Relaxed structures: Al0.125Ga0.875As0.25Sb0.75/In0.625Ga0.375As on InP(001)

Each layer is strained to the substrate's lattice, and an alloy is one quasirandom cell.

Bulk Al0.125Ga0.875As0.25Sb0.75, strained in its (001) plane (2 Al, 4 As, 14 Ga and 12 Sb atoms), relaxed in r2SCAN+rVV10:
32
Lattice="8.3226 0 0 0 8.3226 0 0 0 12.2058" pbc="T T T"
Al 8.311 4.171 0.736
Ga 4.18 4.154 0.761
Ga 4.162 0.017 0.939
Ga 8.32 0.003 0.917
As 2.063 0.02 2.314
As 6.258 0.022 2.318
Sb 2.076 4.15 2.325
Sb 6.253 4.146 2.328
Ga 6.242 6.345 3.737
Al 1.975 1.956 3.845
Ga 6.321 1.983 3.828
Ga 2.081 6.359 3.76
Sb 4.173 2.024 5.325
As 8.299 2.013 5.317
Sb 4.178 6.3 5.32
Sb 8.307 6.277 5.314
Ga 8.316 4.054 6.732
Ga 4.164 4.161 6.814
Ga 8.237 0.075 6.863
Ga 4.265 0.004 6.955
Sb 2.072 0.017 8.366
As 6.267 0.018 8.365
Sb 2.061 4.144 8.362
Sb 6.259 4.148 8.361
Ga 6.254 6.355 9.829
Ga 6.24 1.973 9.853
Ga 2.085 2.065 9.944
Ga 2.069 6.259 9.917
Sb 4.183 2.033 11.47
Sb 8.302 2.027 11.46
Sb 4.181 6.295 11.465
Sb 8.299 6.307 11.454

A superlattice of the two layers (4 Al, 31 As, 27 Ga, 17 In and 17 Sb atoms), relaxed in r2SCAN:
96
Lattice="8.3226 0 0 0 8.3226 0 0 0 36.2086" pbc="T T T"
Al 0.031 4.167 0.759
Ga 0.008 0.002 0.907
Ga 4.138 4.137 0.862
Ga 4.151 0.026 0.975
As 2.051 0.023 2.339
As 6.267 0.026 2.317
Sb 6.276 4.14 2.332
Sb 2.052 4.145 2.413
Ga 6.248 6.344 3.732
Ga 6.332 1.982 3.834
Ga 2.074 6.372 3.793
Al 1.966 1.941 3.884
Sb 4.18 2.02 5.331
As 8.293 2.003 5.341
Sb 4.187 6.301 5.323
Sb 8.298 6.279 5.329
Ga 8.315 4.051 6.737
Ga 4.167 4.16 6.816
Ga 8.234 0.069 6.877
Ga 4.272 0.001 6.956
Sb 2.076 0.016 8.364
As 6.267 0.013 8.365
Sb 2.06 4.145 8.362
Sb 6.262 4.149 8.363
Ga 6.244 1.967 9.841
Ga 6.254 6.358 9.825
Ga 2.082 2.063 9.941
Ga 2.065 6.262 9.915
Sb 4.19 2.027 11.45
Sb 4.184 6.297 11.449
Sb 8.296 2.016 11.456
Sb 8.294 6.317 11.451
Ga 4.202 4.151 12.93
Al 8.297 4.17 12.914
Ga 4.165 0.017 13.126
Ga 8.32 0.002 13.14
As 2.087 0.015 14.514
As 6.237 0.023 14.531
Sb 2.085 4.142 14.451
Sb 6.251 4.147 14.521
Ga 2.111 6.32 15.911
Ga 6.215 6.34 15.947
Al 1.996 1.986 16.001
Ga 6.302 1.99 16.036
As 0.006 2.03 17.431
Sb 0.013 6.276 17.431
Sb 4.147 2.101 17.532
Sb 4.151 6.221 17.535
In 0.014 4.071 19.084
Ga 4.155 4.155 19.135
In 0.014 0.074 19.172
In 4.148 0.005 19.298
As 2.179 4.141 20.601
As 6.152 4.143 20.559
As 2.044 0.018 20.811
As 6.279 0.016 20.765
In 6.204 2.143 22.247
In 6.229 6.18 22.211
In 2.122 2.142 22.305
In 2.098 6.181 22.267
As 8.297 2.202 23.793
As 8.297 6.124 23.789
As 4.193 2.089 23.902
As 4.192 6.237 23.857
In 8.276 0.001 25.231
Ga 4.194 4.173 25.23
Ga 8.275 4.164 25.237
Ga 4.206 8.315 25.236
As 2.077 4.167 26.495
As 2.188 8.322 26.602
As 6.229 4.167 26.668
As 6.131 0 26.778
In 2.118 2.124 28.1
Ga 6.198 2.125 28.102
In 2.117 6.203 28.105
Ga 6.199 6.203 28.104
As 8.22 2.093 29.489
As 8.22 6.234 29.488
As 4.259 2.203 29.616
As 4.261 6.125 29.617
In 4.206 0.002 31.045
In 8.272 -0.001 31.042
Ga 4.216 4.164 31.105
In 8.287 4.167 31.08
As 2.182 4.169 32.512
As 2.08 8.319 32.54
As 6.154 4.168 32.612
As 6.237 8.321 32.65
In 2.105 2.076 34.102
In 2.118 6.251 34.123
In 6.224 2.083 34.186
In 6.209 6.246 34.202
As 0.028 2.059 35.702
As 0.024 6.272 35.704
As 4.137 2.053 35.75
As 4.139 6.269 35.8
